Relaxed surfaces of Ba2Ca2Bi3 (C2/m)

Miller indices refer to the conventional cell with roughly a = 18.8 Å, b = 5.3 Å, c = 14.7 Å, beta = 127.2°. A slab's termination, or an adsorbate's site, needn't be the most stable one. Unless it was free, the lattice is the bulk crystal's, which may come from another functional.

A (100) slab (8 Ba, 12 Bi and 8 Ca atoms), relaxed in r2SCAN+rVV10:
28
Lattice="5.2622 0 0 0 14.513 0 0 0 31.1149" pbc="T T F"
Ba 0 5.684 8.106
Bi 0 2.556 9.546
Bi 2.631 7.197 9.732
Ba 2.631 14.377 10.513
Ca 2.631 4.028 10.579
Bi 0 12.029 10.762
Ca 0 8.863 10.852
Ca 0 2.364 12.717
Ca 2.631 6.908 13.059
Bi 0 13.692 13.286
Ba 2.631 11.048 13.574
Bi 2.631 3.764 13.791
Bi 0 8.415 13.972
Ba 2.631 0.441 15.362
Ba 0 5.156 15.753
Bi 2.631 11.695 17.143
Bi 0 1.833 17.324
Ba 0 9.062 17.541
Bi 2.631 6.418 17.829
Ca 0 13.202 18.056
Ca 2.631 3.233 18.398
Ca 2.631 11.247 20.263
Bi 2.631 8.081 20.353
Ca 0 1.569 20.536
Ba 0 5.732 20.602
Bi 0 12.913 21.383
Bi 2.631 3.041 21.569
Ba 2.631 14.426 23.009

A (10-1) slab (8 Ba, 12 Bi and 8 Ca atoms), relaxed in r2SCAN+rVV10:
28
Lattice="5.2622 0 0 0 15.1011 0 0 0 29.4035" pbc="T T F"
Ca 0 6.003 8.032
Bi 2.631 4.449 8.856
Bi 0 8.953 8.948
Ba 0 12.368 9.427
Ba 0 2.107 9.786
Ca 2.631 7.731 10.03
Bi 2.631 14.811 10.444
Bi 2.631 12.132 11.879
Ca 2.631 4.355 12.04
Ba 0 9.684 12.564
Bi 0 3.075 13.318
Bi 2.631 7.398 13.279
Ba 0 14.699 13.341
Ca 0 6.006 14.301
Ca 2.631 11.86 15.102
Ba 2.631 3.167 16.062
Bi 0 10.468 16.124
Bi 2.631 14.792 16.085
Ba 2.631 8.183 16.839
Ca 0 13.512 17.363
Bi 0 5.735 17.525
Bi 0 3.056 18.96
Ca 0 10.135 19.374
Ba 2.631 0.658 19.617
Ba 2.631 5.499 19.976
Bi 2.631 8.913 20.455
Bi 0 13.417 20.548
Ca 2.631 11.863 21.372

A (111) slab (12 Ba, 18 Bi and 12 Ca atoms), relaxed in r2SCAN+rVV10:
42
Lattice="9.6179 0 0 -2.612 13.7562 0 0 0 27.9299" pbc="T T F"
Ca 6.858 7.527 8.236
Ba 7.995 3.772 8.595
Ca -1.327 12.364 8.75
Bi 4.667 5.315 8.961
Bi 5.992 10.302 9.226
Ba 2.881 8.394 9.434
Bi -0.183 6.658 9.565
Bi 0.493 1.417 9.762
Ba 4.326 13.388 9.998
Bi 1.365 11.521 10.125
Bi 5.426 2.972 10.756
Ca -0.85 9.389 10.944
Ca 3.159 0.686 11.201
Ba 2.046 4.772 11.56
Ba 6.482 6.271 12.217
Ca 5.287 10.275 12.347
Ca 9.319 1.525 12.832
Bi 3.012 8.024 13.066
Bi 4.504 13.095 13.577
Ba 1.426 11.228 13.694
Bi 7.77 9.341 13.932
Bi -0.764 4.416 13.998
Ba 5.58 2.528 14.236
Bi 2.502 0.661 14.353
Bi 3.994 5.732 14.864
Ca -2.313 12.231 15.098
Ca 1.719 3.481 15.583
Ba 0.524 7.485 15.713
Ba 4.96 8.984 16.37
Ca 3.847 13.071 16.729
Ca 7.856 4.367 16.986
Bi 1.58 10.784 17.173
Bi 5.641 2.235 17.805
Ba 2.68 0.368 17.932
Bi 6.513 12.34 18.167
Bi 7.189 7.098 18.365
Ba 4.125 5.362 18.496
Bi 1.014 3.454 18.704
Bi 2.339 8.441 18.969
Ca 8.333 1.392 19.18
Ba -0.989 9.984 19.335
Ca 0.148 6.229 19.694

A (20-1) slab (8 Ba, 12 Bi and 8 Ca atoms), relaxed in r2SCAN+rVV10:
28
Lattice="5.2622 0 0 -2.6311 11.5651 0 0 0 34.6456" pbc="T T F"
Ca 2.631 9.56 7.977
Bi 0 7.847 8.273
Ba 2.631 6.534 10.503
Bi 2.631 11.408 10.676
Ca 0 9.668 10.772
Ba 2.631 2.053 11.413
Bi 0 4.483 12.194
Bi 0 7.384 13.197
Ba 2.631 9.776 13.97
Ca 0 2.286 14.633
Bi 2.631 0.528 14.696
Ba 2.631 5.632 15.135
Ca 0 10.044 17.146
Bi 0 4.006 17.231
Bi 2.631 8.312 17.415
Ca 2.631 2.274 17.5
Ba 0 6.686 19.511
Bi 2.631 0.225 19.949
Ca 2.631 10.033 20.013
Ba 0 2.542 20.676
Bi 2.631 4.934 21.449
Bi 2.631 7.835 22.452
Ba 0 10.265 23.232
Ca 2.631 2.65 23.874
Bi 0 0.91 23.97
Ba 0 5.784 24.142
Bi 2.631 4.471 26.373
Ca 0 2.758 26.669
